Relaxed surfaces of MgIn2S4 (C2/m)

Miller indices refer to the conventional cell with roughly a = 12.3 Å, b = 3.7 Å, c = 6.4 Å, beta = 98.0°. A slab's termination, or an adsorbate's site, needn't be the most stable one. Unless it was free, the lattice is the bulk crystal's, which may come from another functional.

A (31-1) slab (8 In, 4 Mg and 16 S atoms), relaxed in r2SCAN+rVV10:
28
Lattice="7.5137 0 0 3.6513 7.4236 0 0 0 22.4794" pbc="T T F"
S 1.623 2.071 6.625
S 5.436 5.44 7.232
S 9.498 5.52 7.244
S 5.638 1.901 7.288
Mg 0.15 0.113 7.381
In 3.596 3.497 7.436
In 7.441 3.748 7.361
Mg 5.666 1.869 9.832
In 9.331 5.608 9.829
S 0.013 0.008 9.902
S 7.486 3.765 9.886
In 5.632 5.568 9.88
S 3.749 3.715 10.016
S 7.526 7.405 10.002
S 5.68 1.872 12.463
S 5.554 5.605 12.477
In 3.797 0.018 12.599
S 1.943 1.821 12.593
Mg 3.763 3.718 12.647
S 9.415 5.579 12.577
In 3.749 7.403 12.65
In 5.833 2.09 15.043
In 1.988 1.838 15.119
Mg 9.279 5.474 15.098
S 3.993 0.147 15.247
S 7.444 0.067 15.235
S 3.791 3.686 15.191
S 7.806 3.515 15.855

A (201) slab (8 In, 4 Mg and 16 S atoms), relaxed in r2SCAN+rVV10:
28
Lattice="3.7446 0 0 1.8723 9.8432 0 0 0 29.4296" pbc="T T F"
S 3.401 0.502 7.113
S 3.047 6.537 7.542
In 3.401 8.895 7.801
Mg 1.156 5.752 8.877
S 1.616 3.31 9.191
In 3.513 1.532 9.574
S 3.53 9.677 10.231
S 3.631 5.777 11.148
In 1.716 4.001 11.716
S 3.547 2.183 12.178
Mg 1.709 0.421 12.729
S 1.73 8.503 13.258
In 3.621 6.595 13.619
S 1.749 4.909 14.145
S 1.749 1 15.264
In 1.749 9.158 15.791
S 3.603 7.25 16.152
Mg 1.71 5.488 16.68
S 3.549 3.726 17.23
In 1.716 1.908 17.692
S 3.631 0.132 18.261
S 1.661 6.075 19.177
In 3.516 4.377 19.835
S 1.619 2.599 20.217
Mg 1.165 0.155 20.528
In 1.532 6.857 21.608
S 4.929 9.215 21.865
S 3.405 5.407 22.295

A (51-2) slab (12 In, 6 Mg and 24 S atoms), relaxed in r2SCAN+rVV10:
42
Lattice="8.273 0 0 -2.4687 9.6138 0 0 0 24.9838" pbc="T T F"
S 5.917 8.487 7.019
S -0.75 5.271 7.598
S 2.329 7.17 7.631
In -0.151 7.662 7.647
Mg 5.229 6.285 8.003
S 3.975 4.098 8.502
In 1.519 4.82 8.5
S 0.962 2.323 9.036
Mg 5.759 9.584 9.246
S 5.747 0.756 9.489
In 3.323 1.626 9.469
S 0.002 8.842 9.886
In 2.474 7.998 10.12
S 4.942 7.224 10.332
S 1.676 5.539 10.972
In 4.173 4.733 11.105
S 6.634 3.867 11.422
Mg 0.841 3.05 11.5
S 3.36 2.385 11.849
In 5.814 1.508 12.019
S -0.025 0.729 12.273
S 2.567 8.675 12.711
In 5.001 7.896 12.965
S -0.818 7.019 13.135
Mg 1.702 6.353 13.484
S 4.181 5.537 13.562
In 6.642 4.671 13.879
S 0.867 3.865 14.012
S 5.873 2.18 14.652
In 0.068 1.406 14.864
S 2.541 0.562 15.098
In -0.78 7.777 15.515
S 5.068 8.648 15.495
Mg 2.588 9.434 15.737
S 1.581 7.081 15.948
In 1.023 4.584 16.484
S 6.84 5.305 16.482
Mg 5.586 3.118 16.981
In 2.693 1.742 17.336
S 0.214 2.234 17.353
S 3.293 4.132 17.386
S 4.899 0.917 17.964

A (101) slab (8 In, 4 Mg and 16 S atoms), relaxed in r2SCAN+rVV10:
28
Lattice="3.7446 0 0 0 15.1097 0 0 0 22.3003" pbc="T T F"
S 1.146 11.111 6.521
S 3.625 4.036 7.118
S 3.541 7.553 7.216
S 3.385 14.892 7.162
In 1.744 5.682 7.341
In 1.514 13.302 7.423
Mg 2.998 9.961 7.558
Mg 3.562 3.798 9.627
In 3.484 0.032 9.796
S 1.635 1.964 9.844
S 1.85 9.396 9.801
S 1.732 5.692 9.918
In 3.671 7.566 9.874
S 1.619 13.379 9.981
S 3.491 3.822 12.295
S 3.507 0.127 12.432
In 1.799 9.635 12.402
S 3.604 11.509 12.358
In 1.612 2.059 12.48
S 3.722 7.805 12.475
Mg 1.689 13.403 12.649
Mg 1.125 7.24 14.719
In 3.386 3.898 14.853
In 3.616 11.518 14.935
S 1.513 2.308 15.115
S 1.669 9.648 15.06
S 1.752 13.165 15.158
S 3.019 6.089 15.756

A (001) slab (4 In, 2 Mg and 8 S atoms), relaxed in r2SCAN+rVV10:
14
Lattice="3.7446 0 0 1.8723 6.2032 0 0 0 25.3602" pbc="T T F"
S 3.745 2.438 7.148
In 1.872 3.825 8.022
S 3.745 5.669 8.668
Mg 3.745 1.21 9.385
S 1.872 2.862 10.384
In 3.745 4.632 11.136
S 3.745 0.068 11.723
S 3.745 3.795 13.637
In 1.872 5.434 14.225
S 1.872 1.001 14.976
Mg 3.745 2.653 15.975
S 1.872 4.397 16.692
In 1.872 0.038 17.338
S 3.745 1.425 18.212

A (31-2) slab (10 In, 5 Mg and 20 S atoms), relaxed in r2SCAN+rVV10:
35
Lattice="8.273 0 0 2.4145 8.0124 0 0 0 24.7783" pbc="T T F"
S 9.405 4.682 6.903
In 1.106 2.355 7.611
S 3.214 7.952 7.628
S 5.825 5.422 8.014
Mg 3.417 4.889 8.078
S 3.514 2.353 8.326
In 5.601 7.763 8.683
In 8.193 5.248 9.131
S 8.15 7.751 9.346
S 8.207 2.735 9.886
Mg 10.615 7.999 10.098
S 2.366 5.38 10.294
In 2.514 2.721 10.755
S 2.406 0.135 11.033
S 4.962 2.659 11.675
In 4.948 0.073 11.836
S 7.426 5.508 12.24
Mg 7.426 2.88 12.389
S 7.426 0.253 12.539
In 9.903 5.687 12.942
S 1.616 3.102 13.104
S 4.172 5.626 13.745
In 4.064 3.04 14.023
S 4.212 0.381 14.484
Mg 6.65 5.775 14.68
S 6.644 3.026 14.893
S 9.116 6.023 15.433
In 6.658 0.513 15.647
In 3.391 6.01 16.096
S 3.064 3.408 16.453
Mg 3.161 0.872 16.701
S 0.753 0.339 16.764
In 5.472 3.405 17.167
S 5.778 5.821 17.15
S 5.446 1.079 17.875

A (11-2) slab (10 In, 5 Mg and 20 S atoms), relaxed in r2SCAN+rVV10:
35
Lattice="6.4796 0 0 -3.0828 9.3264 0 0 0 26.1474" pbc="T T F"
S -1.183 7.319 6.643
In 0.386 8.793 7.684
S 5.095 1.299 7.813
S 3.139 4.608 8.308
In -1.194 5.881 8.68
S 1.081 7.064 9.349
In 3.674 2.588 9.498
S 2.13 0.628 9.587
Mg -0.073 1.347 9.887
S -0.026 3.841 10.153
Mg 2.183 5.24 10.584
S -2.133 6.754 10.982
In 0.06 8.269 11.312
S 5.241 0.356 11.769
S 3.282 3.34 11.929
In -1.078 4.747 12.348
S 1.067 6.32 12.764
Mg 3.246 7.838 13.074
S 2.028 0.031 13.384
In 4.173 1.604 13.799
S -0.187 3.01 14.219
S 4.334 5.994 14.378
In -0.047 7.408 14.835
S 2.145 8.923 15.166
Mg 0.913 1.111 15.563
S 3.121 2.509 15.994
Mg 3.168 5.004 16.26
In -0.579 3.762 16.649
S 0.965 5.723 16.561
S -1.069 8.613 16.798
In 4.289 0.469 17.467
S -0.044 1.742 17.84
S 4.479 5.052 18.334
In -0.373 6.884 18.463
S 1.195 8.358 19.504

A (20-1) slab (6 In, 3 Mg and 12 S atoms), relaxed in r2SCAN+rVV10:
21
Lattice="3.7446 0 0 1.8723 8.0584 0 0 0 27.7552" pbc="T T F"
S 3.745 7.458 7.133
S 3.745 2.872 8.366
In 3.745 5.418 8.39
Mg 3.745 0.208 8.564
S 1.872 5.617 10.005
In 1.872 3.039 10.211
S 1.872 0.543 10.617
S 3.745 3.302 12.119
In 3.745 0.743 12.598
S 1.872 6.351 13.436
Mg 1.872 3.784 13.878
S 1.872 1.217 14.319
In 3.745 6.825 15.158
S 3.745 4.266 15.636
S 1.872 7.024 17.138
In 1.872 4.529 17.544
S 1.872 1.95 17.751
Mg 3.745 7.359 19.191
In 3.745 2.149 19.365
S 3.745 4.696 19.389
S 3.745 0.109 20.622

A (111) slab (8 In, 4 Mg and 16 S atoms), relaxed in r2SCAN+rVV10:
28
Lattice="6.4796 0 0 0.1508 7.5122 0 0 0 26.5653" pbc="T T F"
S 1.825 5.766 6.882
S 0.565 2.08 7.201
In 1.691 0.129 8.385
In 1.836 3.93 8.486
Mg 5.443 1.919 8.978
S 3.12 1.922 9.649
S 3.161 5.466 10.178
S 6.445 0.04 10.277
S 6.398 3.757 10.395
Mg 4.249 3.905 11.741
In 1.238 5.685 11.742
In 1.02 1.843 11.792
S 2.15 3.752 13.231
S 5.371 1.959 13.259
S 5.399 5.689 13.334
S 2.178 7.482 13.306
In 6.379 0.086 14.773
In 6.311 3.756 14.824
Mg 3.301 5.537 14.825
S 1.151 5.684 16.17
S 0.953 1.889 16.288
S 4.388 3.976 16.387
S 4.278 0.007 16.916
Mg 1.956 0.01 17.587
In 5.713 5.511 18.08
In 5.707 1.8 18.181
S 0.505 7.362 19.364
S 5.724 3.676 19.684

A (10-1) slab (8 In, 4 Mg and 16 S atoms), relaxed in r2SCAN+rVV10 with the first 10 atoms held:
28
Lattice="3.7446 0 0 0 12.8218 0 0 0 26.5739" pbc="T T F"
In 1.872 1.165 11.709
Mg 0 10.758 11.742
In 1.872 7.53 11.776
S 0 8.599 13.174
S 1.872 11.86 13.225
S 0 2.214 13.349
S 1.872 5.475 13.399
Mg 1.872 3.316 14.832
In 0 6.545 14.798
In 0 0.087 14.865
S 0 4.132 7.242
S 1.872 7.852 7.168
Mg 1.872 5.514 8.083
In 0 8.478 8.697
In 0 2.751 9.205
S 0 0.329 10.119
S 0 6.482 10.203
S 1.872 9.775 10.212
S 1.872 3.497 10.628
S 0 10.577 15.946
S 0 4.3 16.362
S 1.872 7.592 16.371
S 1.872 0.923 16.454
In 1.872 11.323 17.368
In 1.872 5.596 17.876
Mg 0 8.56 18.491
S 1.872 9.942 19.332
S 0 6.222 19.406

A (203) slab (12 In, 6 Mg and 24 S atoms), relaxed in r2SCAN+rVV10 with the first 16 atoms held:
42
Lattice="3.7446 0 0 1.8723 20.8968 0 0 0 25.1481" pbc="T T F"
S 3.745 17.772 10.396
S 1.872 0.844 10.961
In 3.745 2.598 11.113
S 1.872 4.516 11.442
Mg 3.745 6.355 11.626
S 1.872 8.193 11.811
In 3.745 10.111 12.14
S 1.872 11.865 12.291
S 1.872 15.834 12.857
In 3.745 17.589 13.008
S 1.872 19.507 13.338
Mg 1.872 0.448 13.522
S 3.745 2.287 13.706
In 1.872 4.205 14.035
S 3.745 5.959 14.187
S 3.745 9.928 14.752
S 1.859 12.778 7.116
S 4.157 19.878 7.369
In 3.743 14.381 7.547
S 1.936 16.252 7.657
In 1.979 1.112 8.415
S 3.851 2.722 8.432
Mg 2.303 18.636 8.354
S 3.746 6.765 8.974
In 1.873 8.351 9.307
S 3.738 10.355 9.484
Mg 1.871 12.204 9.581
S 3.759 14.05 10.107
In 1.881 15.916 10.273
In 1.879 11.787 14.873
S 3.755 13.652 15.039
Mg 1.858 15.498 15.565
S 3.714 17.345 15.664
In 1.897 19.35 15.842
S 1.899 0.038 16.175
S 1.969 4.08 16.715
In 3.842 5.691 16.734
Mg 2.278 9.064 16.782
S 1.93 11.45 17.488
In 3.736 13.321 17.6
S 4.134 7.826 17.774
S 1.851 14.923 18.031
